Relaxed crystal structures

MgZn6O7 (R3), relaxed in HSE06:
{"group": "R3", "cell": {"a": 8.545, "c": 7.911}, "sites": [["Mg", "3a", 0, 0, 0], ["Zn", "9b", 0.1439, 0.4292, 0.0005], ["Zn", "9b", 0.8583, 0.5722, 0.0006], ["O", "3a", 0, 0, 0.2485], ["O", "9b", 0.1427, 0.4286, 0.2507], ["O", "9b", 0.8558, 0.57, 0.251]]}

ZnBe6O7 (R3), relaxed in HSE06:
{"group": "R3", "cell": {"a": 7.288, "c": 6.765}, "sites": [["Zn", "3a", 0, 0, 0], ["Be", "9b", 0.143, 0.432, 0.0064], ["Be", "9b", 0.863, 0.5716, -0.0074], ["O", "3a", 0, 0, 0.283], ["O", "9b", 0.1374, 0.4277, 0.2533], ["O", "9b", 0.8785, 0.6031, 0.233]]}

Na3Ca3NbO7 (R3), relaxed in HSE06:
{"group": "R3", "cell": {"a": 8.737, "c": 8.159}, "sites": [["Nb", "3a", 0, 0, 0], ["Ca", "9b", 0.1476, 0.4291, 0.0128], ["Na", "9b", 0.8535, 0.5648, 0.0112], ["O", "3a", 0, 0, 0.4965], ["O", "9b", 0.1657, 0.4594, 0.5396], ["O", "9b", 0.8245, 0.54, 0.491]]}

K3Ba3NbO7 (R3), relaxed in HSE06:
{"group": "R3", "cell": {"a": 9.888, "c": 9.266}, "sites": [["Nb", "3a", 0, 0, 0], ["Ba", "9b", 0.157, 0.4235, -0.0076], ["K", "9b", 0.8467, 0.5608, 0.0131], ["O", "3a", 0, 0, 0.4813], ["O", "9b", 0.1899, 0.484, 0.5553], ["O", "9b", 0.8099, 0.5214, 0.475]]}

Na3CaY3O7 (R3), relaxed in HSE06:
{"group": "R3", "cell": {"a": 8.903, "c": 8.239}, "sites": [["Ca", "3a", 0, 0, 0], ["Y", "9b", 0.1414, 0.4231, 0.0234], ["Na", "9b", 0.8554, 0.566, 0.0191], ["O", "3a", 0, 0, 0.4887], ["O", "9b", 0.1201, 0.4188, 0.5216], ["O", "9b", 0.8372, 0.5643, 0.5236]]}

HgZn6O7 (R3), relaxed in HSE06:
{"group": "R3", "cell": {"a": 8.693, "c": 8.079}, "sites": [["Hg", "3a", 0, 0, 0], ["Zn", "9b", 0.1392, 0.4278, 0.0017], ["Zn", "9b", 0.8593, 0.5692, -0.0114], ["O", "3a", 0, 0, 0.2741], ["O", "9b", 0.1387, 0.4288, 0.2482], ["O", "9b", 0.8739, 0.597, 0.2317]]}

HgZn6O7 (R3), relaxed in HSEsol:
{"group": "R3", "cell": {"a": 8.598, "c": 7.995}, "sites": [["Hg", "3a", 0, 0, 0], ["Zn", "9b", 0.139, 0.4276, 0.0015], ["Zn", "9b", 0.8593, 0.5691, -0.0121], ["O", "3a", 0, 0, 0.2741], ["O", "9b", 0.1386, 0.4287, 0.2478], ["O", "9b", 0.8739, 0.5972, 0.2309]]}

CdZn6O7 (R3), relaxed in HSE06:
{"group": "R3", "cell": {"a": 8.671, "c": 8.041}, "sites": [["Cd", "3a", 0, 0, 0], ["Zn", "9b", 0.1408, 0.4294, 0.0043], ["Zn", "9b", 0.8599, 0.5701, -0.0065], ["O", "3a", 0, 0, 0.2701], ["O", "9b", 0.1393, 0.4289, 0.2518], ["O", "9b", 0.8699, 0.5916, 0.2386]]}

Na3Y3HgO7 (R3), relaxed in HSE06:
{"group": "R3", "cell": {"a": 8.868, "c": 8.29}, "sites": [["Hg", "3a", 0, 0, 0], ["Y", "9b", 0.1457, 0.4204, 0.0295], ["Na", "9b", 0.8518, 0.5629, 0.0275], ["O", "3a", 0, 0, 0.4933], ["O", "9b", 0.1182, 0.4156, 0.5257], ["O", "9b", 0.8436, 0.5709, 0.539]]}

HgZn6O7 (P63), relaxed in HSE06:
{"group": "P6_3", "cell": {"a": 8.755, "c": 5.314}, "sites": [["Hg", "2b", "1/3", "2/3", 0], ["Zn", "6c", 0.4691, 0.0933, 1.0011], ["Zn", "6c", 0.1919, 0.2294, 0.0026], ["O", "2b", "1/3", "2/3", 0.428], ["O", "6c", 0.4531, 0.0679, 0.3721], ["O", "6c", 0.1943, 0.2323, 0.3779]]}

HgZn6O7 (P21), relaxed in HSE06:
{"group": "P2_1", "cell": {"a": 8.771, "b": 5.319, "c": 8.753, "beta": 120.22}, "sites": [["Hg", "2a", 0.1861, 0, 0.235], ["Zn", "2a", 0.3339, 0.0016, 0.6711], ["Zn", "2a", 0.4845, 0.0013, 0.0965], ["Zn", "2a", 0.6203, 0.0016, 0.5229], ["Zn", "2a", 0.7523, 0.0007, 0.9499], ["Zn", "2a", 0.8987, 0.0028, 0.3842], ["Zn", "2a", 0.0564, 0.0018, 0.8044], ["O", "2a", 0.1825, 0.4292, 0.2333], ["O", "2a", 0.3353, 0.3765, 0.6647], ["O", "2a", 0.4793, 0.375, 0.0964], ["O", "2a", 0.5992, 0.3717, 0.498], ["O", "2a", 0.752, 0.3718, 0.9698], ["O", "2a", 0.9045, 0.3776, 0.3874], ["O", "2a", 0.0762, 0.373, 0.813]]}
